Relaxed structures from a DFT study of Cl substituting for Si at the (111) twin boundary in MnP-type NiSi

They can include metastable forms and reference structures, such as a clean host or a free molecule. Learned potentials proposed many of the starting structures, and made any amorphous part.

A periodic cell (ClNi120Si119), relaxed in r2SCAN with the first 42 atoms held:
240
Lattice="10.3848 6.2326 0 -7.9396 6.2326 0 0 0 25.4229" pbc="T T T"
Ni 0.103 1.314 0
Ni -0.793 5.013 0
Ni 5.316 5.013 0
Ni -1.729 7.547 0
Ni 4.38 7.547 0
Ni 3.484 11.246 0
Si -4.029 7.242 1.133
Si 2.079 7.241 1.133
Si 8.188 7.241 1.133
Ni 2.18 2.553 1.3
Si -0.035 3.245 1.3
Si -2.482 4.264 1.333
Si 3.626 4.264 1.333
Ni 0.349 8.785 1.3
Ni 6.457 8.785 1.3
Si -1.867 9.478 1.3
Si 4.241 9.478 1.3
Si 1.794 10.497 1.333
Ni -4.705 5.041 1.553
Ni 1.403 5.041 1.553
Ni 7.512 5.041 1.553
Si -6.441 6.582 1.653
Si -0.333 6.581 1.653
Si 5.776 6.581 1.653
Si -6.441 6.582 23.769
Si -0.333 6.581 23.769
Si 5.776 6.581 23.769
Ni -4.705 5.041 23.87
Ni 1.403 5.041 23.87
Ni 7.512 5.041 23.87
Ni 2.18 2.553 24.123
Si -0.035 3.245 24.123
Si -2.482 4.264 24.09
Si 3.626 4.264 24.09
Ni 0.349 8.785 24.123
Ni 6.457 8.785 24.123
Si -1.867 9.478 24.123
Si 4.241 9.478 24.123
Si 1.794 10.497 24.09
Si -4.029 7.242 24.29
Si 2.079 7.241 24.29
Si 8.188 7.241 24.29
Ni -2.556 6.247 2.486
Ni 3.557 6.245 2.479
Ni 9.664 6.248 2.484
Ni -1.697 2.526 2.753
Ni -3.53 8.76 2.754
Ni 2.581 8.762 2.752
Si 2.141 2.182 3.508
Si 0.302 8.417 3.495
Si 6.416 8.411 3.5
Ni 0.426 3.695 3.66
Ni -1.412 9.931 3.671
Ni 4.702 9.933 3.669
Si -4.288 5.478 3.808
Si 1.819 5.482 3.804
Si 7.926 5.479 3.807
Si -1.826 4.495 3.886
Si 4.276 4.494 3.897
Si 2.448 10.729 3.885
Ni -6.524 6.242 4.002
Ni -0.415 6.243 3.99
Ni 5.693 6.241 3.99
Si -0.306 1.535 4.248
Si -2.135 7.77 4.243
Si 3.98 7.772 4.234
Ni -4.387 7.473 4.985
Ni 1.726 7.503 4.963
Ni 7.826 7.478 4.983
Ni -3.546 3.736 5.239
Ni 0.735 9.975 5.244
Ni 2.555 3.749 5.26
Si 0.301 3.419 5.939
Si -1.54 9.669 5.95
Si 4.592 9.664 5.953
Ni -1.407 4.951 6.171
Ni 4.696 4.972 6.179
Ni 2.878 11.184 6.174
Si -6.1 6.692 6.306
Si 6.109 6.726 6.311
Si -0.021 6.77 6.273
Si -3.651 5.724 6.399
Si 8.57 5.733 6.384
Si 2.449 5.782 6.356
Ni -0.434 1.266 6.547
Ni -2.257 7.491 6.528
Ni 3.865 7.505 6.52
Si -2.146 2.789 6.745
Si 3.982 2.788 6.757
Si 2.144 9.018 6.758
Ni 1.732 2.388 7.423
Ni -0.123 8.747 7.458
Ni 5.983 8.707 7.473
Ni 0.69 5.087 7.623
Ni -5.372 4.958 7.727
Ni 6.858 4.973 7.705
Si -1.529 4.656 8.469
Si 4.664 4.688 8.453
Si 2.759 10.923 8.466
Ni -3.228 6.178 8.713
Ni 2.899 6.227 8.749
Ni 8.966 6.203 8.711
Si -0.013 1.69 8.845
Si -1.822 7.942 8.815
Si 4.266 7.951 8.824
Si -5.45 6.944 8.911
Si 0.63 7.028 8.854
Si 6.73 6.957 8.9
Ni -2.246 2.5 9.021
Ni 3.964 2.464 9.036
Cl 1.949 3.988 9.093
Ni 2.026 8.785 9.051
Si -3.957 4.024 9.216
Si 0.311 10.286 9.214
Ni 5.991 3.681 9.974
Ni 4.152 9.918 9.961
Ni -0.202 3.652 10.064
Ni -7.213 6.194 10.239
Ni -1.076 6.188 10.194
Ni 4.988 6.18 10.23
Si -3.306 5.859 11.063
Si 2.807 5.908 11.148
Si 8.884 5.87 11.065
Ni -5.049 7.405 11.149
Ni 1.064 7.405 11.109
Ni 7.138 7.402 11.157
Si 0.679 1.942 11.428
Si 4.321 2.954 11.418
Ni -4.02 3.658 11.42
Si -1.164 8.16 11.383
Si 4.916 8.177 11.386
Si 2.485 9.209 11.419
Ni 0.265 9.89 11.41
Si -1.824 2.955 11.454
Ni 2.122 3.672 11.543
Si -5.732 5.212 11.588
Si 0.375 5.223 11.616
Si 6.481 5.204 11.589
Ni -1.034 1.196 12.731
Ni -1.945 4.901 12.743
Ni 4.192 4.902 12.738
Ni -2.859 7.431 12.726
Ni 2.341 11.141 12.716
Ni 3.239 7.468 12.754
Si -5.741 5.216 13.853
Si 0.368 5.227 13.872
Si 6.478 5.217 13.853
Si -1.787 2.971 14.036
Si 4.32 2.968 14.025
Ni -4.003 3.677 14.025
Ni 2.103 3.681 14.041
Si 2.484 9.231 14.041
Ni 0.268 9.905 14.018
Si 0.659 1.959 14.059
Si -1.172 8.19 14.052
Si 4.935 8.207 14.067
Ni -5.065 7.417 14.272
Ni 1.05 7.424 14.296
Ni 7.153 7.415 14.277
Si -3.328 5.878 14.384
Si 2.783 5.881 14.388
Si 8.892 5.87 14.382
Ni -7.21 6.21 15.213
Ni -1.105 6.215 15.221
Ni 5.004 6.212 15.207
Ni -0.13 3.698 15.483
Ni 5.981 3.697 15.477
Ni 4.153 9.94 15.492
Si -3.959 4.053 16.228
Si 2.15 4.051 16.232
Si 0.315 10.28 16.223
Ni -2.252 2.528 16.396
Ni 3.86 2.529 16.395
Ni 2.029 8.766 16.405
Si -5.472 6.979 16.53
Si 0.635 6.981 16.539
Si 6.74 6.976 16.53
Si -0.001 1.726 16.611
Si -1.832 7.963 16.614
Si 4.277 7.962 16.611
Ni -3.242 6.217 16.729
Ni 2.867 6.218 16.732
Ni 8.972 6.214 16.726
Si -1.522 4.688 16.974
Si 4.589 4.689 16.968
Si 2.754 10.925 16.976
Ni -5.373 4.982 17.714
Ni 0.735 4.98 17.715
Ni 6.843 4.979 17.711
Ni 1.715 2.486 17.963
Ni -0.115 8.721 17.966
Ni 5.994 8.719 17.963
Si -2.133 2.793 18.68
Si 3.975 2.793 18.678
Si 2.144 9.028 18.685
Ni -0.427 1.261 18.894
Ni -2.258 7.496 18.896
Ni 3.851 7.496 18.894
Si -3.651 5.731 19.038
Si 2.456 5.732 19.04
Si 8.564 5.728 19.037
Si -6.11 6.729 19.114
Si -0.003 6.729 19.116
Si 6.106 6.728 19.113
Ni -1.396 4.963 19.259
Ni 4.711 4.963 19.255
Ni 2.881 11.198 19.26
Si 0.31 3.431 19.472
Si -1.521 9.666 19.473
Si 4.587 9.666 19.472
Ni -3.54 3.739 20.187
Ni 2.568 3.739 20.186
Ni 0.737 9.972 20.19
Ni -4.389 7.479 20.438
Ni 1.719 7.479 20.44
Ni 7.827 7.478 20.437
Si -0.303 1.535 21.18
Si -2.134 7.769 21.18
Si 3.975 7.769 21.179
Ni -6.519 6.242 21.426
Ni -0.412 6.242 21.425
Ni 5.696 6.241 21.424
Si -1.824 4.498 21.54
Si 4.285 4.498 21.538
Si 2.454 10.732 21.541
Si -4.288 5.48 21.617
Si 1.819 5.479 21.618
Si 7.928 5.48 21.618
Ni 0.426 3.694 21.756
Ni -1.405 9.928 21.758
Ni 4.705 9.927 21.758
Si 2.138 2.175 21.923
Si 0.305 8.407 21.924
Si 6.415 8.407 21.923
Ni -1.696 2.526 22.668
Ni -3.528 8.76 22.668
Ni 2.58 8.759 22.668
Ni -2.553 6.247 22.939
Ni 3.555 6.247 22.939
Ni 9.664 6.248 22.94

A periodic cell (ClNi120Si119), relaxed in r2SCAN with the first 42 atoms held:
240
Lattice="10.3848 6.2326 0 -7.9396 6.2326 0 0 0 25.4229" pbc="T T T"
Ni 0.103 1.314 0
Ni -0.793 5.013 0
Ni 5.316 5.013 0
Ni -1.729 7.547 0
Ni 4.38 7.547 0
Ni 3.484 11.246 0
Si -4.029 7.242 1.133
Si 2.079 7.241 1.133
Si 8.188 7.241 1.133
Ni 2.18 2.553 1.3
Si -0.035 3.245 1.3
Si -2.482 4.264 1.333
Si 3.626 4.264 1.333
Ni 0.349 8.785 1.3
Ni 6.457 8.785 1.3
Si -1.867 9.478 1.3
Si 4.241 9.478 1.3
Si 1.794 10.497 1.333
Ni -4.705 5.041 1.553
Ni 1.403 5.041 1.553
Ni 7.512 5.041 1.553
Si -6.441 6.582 1.653
Si -0.333 6.581 1.653
Si 5.776 6.581 1.653
Si -6.441 6.582 23.769
Si -0.333 6.581 23.769
Si 5.776 6.581 23.769
Ni -4.705 5.041 23.87
Ni 1.403 5.041 23.87
Ni 7.512 5.041 23.87
Ni 2.18 2.553 24.123
Si -0.035 3.245 24.123
Si -2.482 4.264 24.09
Si 3.626 4.264 24.09
Ni 0.349 8.785 24.123
Ni 6.457 8.785 24.123
Si -1.867 9.478 24.123
Si 4.241 9.478 24.123
Si 1.794 10.497 24.09
Si -4.029 7.242 24.29
Si 2.079 7.241 24.29
Si 8.188 7.241 24.29
Ni -2.554 6.247 2.481
Ni 3.556 6.248 2.48
Ni 9.664 6.247 2.481
Ni -1.699 2.526 2.753
Ni -3.528 8.759 2.756
Ni 2.581 8.758 2.753
Si 2.139 2.174 3.499
Si 0.306 8.409 3.498
Si 6.416 8.408 3.503
Ni 0.427 3.693 3.659
Ni -1.405 9.928 3.671
Ni 4.704 9.926 3.669
Si -4.289 5.479 3.805
Si 1.82 5.48 3.802
Si 7.93 5.478 3.808
Si -1.826 4.497 3.881
Si 4.286 4.5 3.88
Si 2.452 10.729 3.882
Ni -6.523 6.241 3.999
Ni -0.413 6.242 3.993
Ni 5.697 6.241 3.999
Si -0.306 1.535 4.238
Si -2.134 7.768 4.245
Si 3.975 7.766 4.242
Ni -4.388 7.477 4.982
Ni 1.722 7.481 4.977
Ni 7.826 7.475 4.988
Ni -3.543 3.738 5.242
Ni 2.572 3.739 5.224
Ni 0.739 9.97 5.237
Si 0.304 3.43 5.938
Si -1.519 9.663 5.956
Si 4.585 9.65 5.952
Ni -1.401 4.962 6.154
Ni 4.713 4.959 6.166
Ni 2.878 11.185 6.167
Si -6.112 6.723 6.307
Si -0.003 6.73 6.298
Si 6.109 6.718 6.314
Si -3.649 5.734 6.387
Si 2.458 5.727 6.374
Si 8.566 5.725 6.397
Ni -0.429 1.259 6.523
Ni -2.258 7.496 6.534
Ni 3.852 7.484 6.532
Si -2.134 2.788 6.747
Si 3.968 2.79 6.741
Si 2.142 9.015 6.746
Ni 1.709 2.493 7.442
Ni -0.111 8.714 7.461
Ni 5.993 8.705 7.467
Ni -5.365 4.959 7.693
Ni 0.74 4.985 7.676
Ni 6.847 4.971 7.721
Si -1.535 4.713 8.427
Si 4.583 4.672 8.454
Si 2.769 10.9 8.454
Ni -3.253 6.215 8.712
Ni 2.858 6.189 8.704
Ni 8.975 6.205 8.714
Si -0.005 1.73 8.797
Si -5.494 6.977 8.833
Si 4.285 7.911 8.821
Si -1.831 7.964 8.817
Si 0.636 6.961 8.885
Si 6.743 6.965 8.903
Ni -2.243 2.521 9.032
Ni 3.856 2.529 9.018
Ni 2.034 8.742 9.035
Si -3.956 4.039 9.192
Si 2.114 4.033 9.197
Si 0.325 10.269 9.206
Ni 5.991 3.699 9.946
Ni -0.163 3.751 9.851
Ni 4.168 9.876 9.933
Ni -7.194 6.139 10.14
Ni -1.1 6.228 10.2
Ni 5.008 6.171 10.229
Ni -4.896 7.306 11.021
Si -3.255 5.803 11.068
Si 2.779 5.842 11.056
Si 8.913 5.84 11.067
Ni 1.051 7.384 11.15
Ni 7.205 7.398 11.152
Si -1.777 3.003 11.384
Si 4.348 2.959 11.396
Ni -3.982 3.616 11.387
Ni 2.078 3.688 11.403
Si -1.174 8.186 11.374
Si 4.955 8.15 11.377
Si 2.504 9.172 11.403
Ni 0.29 9.874 11.407
Si -5.704 5.139 11.55
Si 0.334 5.184 11.55
Si 6.506 5.203 11.581
Cl 0.993 1.74 11.73
Ni 4.183 4.882 12.712
Ni -2.857 7.427 12.72
Ni 3.259 7.41 12.714
Ni 2.351 11.107 12.695
Ni -1.03 1.195 12.768
Ni -1.896 4.904 12.75
Si -5.745 5.219 13.832
Si 0.4 5.21 13.834
Si 6.502 5.219 13.848
Si -1.762 2.964 14.012
Si 4.315 2.955 14.01
Ni -3.993 3.661 14.004
Si -1.163 8.193 14.039
Si 4.949 8.18 14.04
Si 2.507 9.192 14.005
Ni 0.291 9.898 14.012
Ni 2.122 3.671 14.085
Si 0.665 1.956 14.23
Ni 1.063 7.404 14.266
Ni 7.171 7.41 14.294
Si -3.32 5.86 14.364
Si 2.801 5.861 14.387
Si 8.925 5.864 14.38
Ni -5.035 7.399 14.368
Ni -1.088 6.206 15.188
Ni 5.018 6.205 15.203
Ni -7.181 6.192 15.261
Ni -0.122 3.724 15.501
Ni 5.986 3.698 15.463
Ni 4.16 9.924 15.464
Si -3.96 4.05 16.211
Si 0.319 10.273 16.218
Si 2.16 4.064 16.265
Ni -2.245 2.537 16.386
Ni 3.87 2.54 16.41
Ni 2.034 8.755 16.384
Si 0.64 6.97 16.523
Si 6.752 6.978 16.532
Si -5.468 6.99 16.586
Si -1.821 7.959 16.593
Si 4.289 7.959 16.601
Si -0.011 1.742 16.669
Ni -3.244 6.222 16.704
Ni 2.877 6.226 16.734
Ni 8.979 6.209 16.724
Si -1.524 4.704 16.971
Si 4.602 4.694 16.97
Si 2.759 10.901 16.973
Ni -5.368 4.973 17.712
Ni 0.736 4.985 17.73
Ni 6.853 4.98 17.708
Ni 1.726 2.492 17.998
Ni -0.112 8.714 17.956
Ni 6.001 8.719 17.957
Si -2.127 2.795 18.675
Si 3.985 2.804 18.688
Si 2.146 9.019 18.674
Ni -0.424 1.261 18.915
Ni -2.254 7.499 18.885
Ni 3.859 7.495 18.892
Si -3.646 5.733 19.027
Si 2.464 5.733 19.044
Si 8.571 5.726 19.038
Si -6.109 6.72 19.125
Si -0.001 6.732 19.116
Si 6.114 6.731 19.111
Ni -1.396 4.966 19.257
Ni 4.722 4.968 19.26
Ni 2.883 11.188 19.259
Si 0.31 3.439 19.489
Si -1.514 9.666 19.466
Si 4.592 9.659 19.471
Ni -3.537 3.742 20.18
Ni 2.575 3.743 20.197
Ni 0.742 9.968 20.185
Ni -4.385 7.478 20.437
Ni 1.722 7.48 20.44
Ni 7.832 7.478 20.437
Si -0.299 1.538 21.192
Si -2.13 7.769 21.175
Si 3.978 7.768 21.18
Ni -6.518 6.239 21.429
Ni -0.41 6.242 21.425
Ni 5.702 6.243 21.424
Si -1.822 4.499 21.539
Si 4.29 4.503 21.543
Si 2.455 10.729 21.541
Si -4.286 5.479 21.616
Si 1.823 5.482 21.62
Si 7.931 5.478 21.617
Ni 0.431 3.696 21.768
Ni -1.402 9.927 21.754
Ni 4.707 9.927 21.756
Si 2.141 2.174 21.924
Si 0.308 8.407 21.924
Si 6.418 8.409 21.921
Ni -1.698 2.528 22.671
Ni -3.526 8.759 22.666
Ni 2.582 8.758 22.668
Ni -2.553 6.248 22.938
Ni 3.558 6.25 22.943
Ni 9.664 6.246 22.941

A slab (ClNi120Si119), relaxed in r2SCAN with the first 42 atoms held:
240
Lattice="10.3848 6.2326 0 -7.9396 6.2326 0 0 0 37.08" pbc="T T F"
Si -6.46 6.604 17.323
Si -0.352 6.603 17.323
Si 5.756 6.603 17.323
Ni -4.723 5.061 17.432
Ni 1.385 5.062 17.432
Ni 7.494 5.061 17.432
Si -2.501 4.282 17.643
Si 3.607 4.282 17.643
Si 1.776 10.515 17.643
Ni 2.162 2.571 17.686
Si -0.055 3.265 17.675
Ni 0.33 8.804 17.686
Ni 6.438 8.804 17.686
Si -1.886 9.498 17.675
Si 4.222 9.498 17.675
Si -4.05 7.264 17.844
Si 2.059 7.263 17.844
Si 8.167 7.263 17.844
Ni 0.085 1.333 18.978
Ni -0.811 5.036 18.977
Ni 5.298 5.035 18.977
Ni -1.746 7.565 18.978
Ni 4.362 7.565 18.978
Ni 3.466 11.268 18.977
Si -4.04 7.27 20.108
Si 2.068 7.269 20.108
Si 8.176 7.269 20.108
Ni 2.168 2.575 20.275
Si -0.048 3.268 20.272
Si -2.494 4.283 20.309
Si 3.614 4.283 20.309
Ni 0.337 8.808 20.275
Ni 6.445 8.808 20.275
Si -1.879 9.5 20.272
Si 4.229 9.5 20.272
Si 1.783 10.516 20.309
Ni -4.713 5.064 20.511
Ni 1.395 5.064 20.511
Ni 7.504 5.064 20.511
Si -6.449 6.605 20.629
Si -0.341 6.605 20.629
Si 5.767 6.605 20.629
Cl 3.993 5.841 4.765
Ni 3.36 7.24 6.368
Ni -0.957 0.994 6.494
Ni -2.789 7.249 6.5
Ni 4.479 4.891 6.743
Ni -1.685 4.893 6.863
Ni 2.588 11.106 6.865
Si -5.626 5.246 7.189
Si 0.503 5.243 7.207
Si 6.631 5.245 7.227
Si 0.718 1.928 7.524
Si -1.793 2.795 7.474
Si 4.301 2.817 7.476
Si -1.089 8.153 7.51
Si 2.526 8.998 7.468
Ni -3.952 3.639 7.614
Ni 2.15 3.641 7.62
Si 4.975 8.154 7.573
Ni 0.355 9.864 7.617
Ni -5.07 7.365 7.867
Ni 1.069 7.353 7.875
Ni 7.14 7.361 7.874
Si -3.348 5.813 8.041
Si 2.824 5.821 8.013
Si 8.891 5.814 8.057
Ni -7.147 6.215 8.806
Ni -1.036 6.214 8.8
Ni 5.074 6.189 8.829
Ni -0.146 3.709 8.92
Ni 5.953 3.713 8.88
Ni 4.145 9.946 8.93
Si -4.013 4.031 9.793
Si 2.092 4.025 9.789
Si 0.258 10.259 9.794
Ni -2.254 2.536 9.914
Ni 3.859 2.525 9.922
Ni 2.022 8.77 9.915
Si 0.006 1.757 10.112
Si -5.476 6.989 10.111
Si 0.635 6.987 10.107
Si 6.746 7.003 10.123
Si -1.823 7.994 10.091
Si 4.28 7.985 10.118
Ni -3.234 6.22 10.31
Ni 2.869 6.218 10.301
Ni 8.984 6.22 10.321
Si -1.514 4.673 10.482
Si 4.58 4.657 10.487
Si 2.764 10.905 10.485
Ni -5.391 4.995 11.28
Ni 0.719 4.995 11.279
Ni 6.812 5.002 11.262
Ni 1.69 2.502 11.532
Ni -0.141 8.735 11.523
Ni 5.969 8.74 11.533
Si -2.16 2.813 12.209
Si 3.946 2.814 12.211
Si 2.115 9.048 12.208
Ni -0.445 1.291 12.444
Ni -2.276 7.528 12.431
Ni 3.832 7.527 12.44
Si -3.675 5.759 12.603
Si 2.436 5.76 12.596
Si 8.533 5.756 12.6
Si -6.137 6.747 12.668
Si -0.028 6.75 12.667
Si 6.076 6.751 12.671
Ni -1.428 4.986 12.787
Ni 4.682 4.983 12.792
Ni 2.843 11.219 12.79
Si 0.278 3.453 13.023
Si -1.547 9.689 13.017
Si 4.554 9.69 13.024
Ni -3.56 3.76 13.739
Ni 2.545 3.76 13.734
Ni 0.716 9.99 13.738
Ni -4.41 7.508 13.989
Ni 1.699 7.506 13.99
Ni 7.806 7.505 13.991
Si -0.322 1.558 14.732
Si -2.155 7.789 14.726
Si 3.954 7.791 14.731
Ni -6.544 6.265 14.98
Ni -0.436 6.265 14.977
Ni 5.671 6.263 14.981
Si -1.845 4.52 15.085
Si 4.261 4.517 15.084
Si 2.432 10.751 15.085
Si -4.309 5.505 15.17
Si 1.798 5.503 15.17
Si 7.906 5.502 15.172
Ni 0.403 3.723 15.307
Ni -1.428 9.953 15.304
Ni 4.68 9.955 15.308
Si 2.117 2.203 15.479
Si 0.284 8.433 15.479
Si 6.392 8.433 15.48
Ni -1.718 2.548 16.219
Ni -3.547 8.779 16.219
Ni 2.56 8.78 16.22
Ni -2.573 6.267 16.496
Ni 3.534 6.266 16.494
Ni 9.643 6.267 16.495
Ni 9.657 6.271 21.447
Ni -2.562 6.269 21.454
Ni 3.545 6.271 21.456
Ni -1.709 2.553 21.736
Ni -3.539 8.784 21.736
Ni 2.571 8.782 21.734
Si 2.124 2.201 22.475
Si 0.298 8.43 22.475
Si 6.401 8.431 22.476
Ni 0.413 3.723 22.641
Ni -1.413 9.954 22.632
Ni 4.693 9.951 22.64
Si -4.302 5.505 22.773
Si 1.81 5.5 22.776
Si 7.915 5.509 22.768
Si -1.833 4.524 22.879
Si 4.275 4.525 22.869
Si 2.444 10.757 22.862
Ni -6.536 6.267 22.978
Ni -0.424 6.265 22.982
Ni 5.683 6.267 22.978
Si -0.314 1.561 23.217
Si -2.141 7.795 23.219
Si 3.964 7.79 23.224
Ni -4.398 7.506 23.961
Ni 1.714 7.495 23.959
Ni 7.812 7.504 23.962
Ni -3.555 3.76 24.214
Ni 2.554 3.764 24.207
Ni 0.723 9.996 24.199
Si 0.295 3.459 24.935
Si -1.535 9.696 24.922
Si 4.572 9.683 24.932
Ni -1.416 4.991 25.191
Ni 4.692 4.991 25.164
Ni 2.855 11.227 25.156
Si -3.661 5.759 25.342
Si 8.539 5.757 25.339
Si -6.111 6.737 25.289
Si -0.009 6.749 25.291
Si 6.089 6.749 25.299
Si 2.455 5.751 25.383
Ni -0.427 1.288 25.5
Ni -2.259 7.53 25.509
Ni 3.842 7.523 25.516
Si -2.154 2.81 25.721
Si 3.969 2.829 25.716
Si 2.127 9.052 25.699
Ni 1.719 2.5 26.414
Ni -0.13 8.748 26.429
Ni 5.961 8.717 26.462
Ni -5.36 4.974 26.661
Ni 0.741 4.982 26.695
Ni 6.837 4.995 26.688
Si 2.777 10.913 27.445
Si -1.498 4.664 27.504
Si 4.56 4.703 27.483
Ni -3.2 6.205 27.61
Ni 9.021 6.21 27.601
Ni 2.804 6.196 27.688
Si 0.048 1.735 27.819
Si 0.619 6.997 27.832
Si -1.791 7.963 27.842
Si -5.461 6.954 27.856
Si 6.779 6.962 27.884
Si 4.275 7.907 27.867
Ni -2.219 2.491 27.977
Ni 3.894 2.485 27.975
Ni 2.052 8.736 27.959
Si 2.191 4.013 28.161
Si -3.935 4.056 28.173
Si 0.33 10.288 28.178
Ni 6 3.729 28.937
Ni 4.186 9.971 28.897
Ni -0.107 3.7 29.012
Ni -7.178 6.193 29.218
Ni -1.061 6.203 29.22
Ni 5.107 6.168 29.176
Si -3.187 5.853 30.007
Si 8.985 5.942 29.993
Ni 0.92 7.549 30.008
Si 1.084 5.385 30.105
Ni -5.035 7.323 30.073
Ni 7.125 7.393 30.126
Si -1.806 2.852 30.331
Ni 2.2 3.475 30.292
Ni -3.954 3.607 30.337
Si 2.536 9.051 30.28
Si 0.616 1.907 30.379
Si 4.369 2.769 30.382
Si -1.238 8.227 30.421
Si 4.855 8.185 30.351
Ni 0.363 9.927 30.357
Si -5.512 5.204 30.57
Si 6.695 5.232 30.602
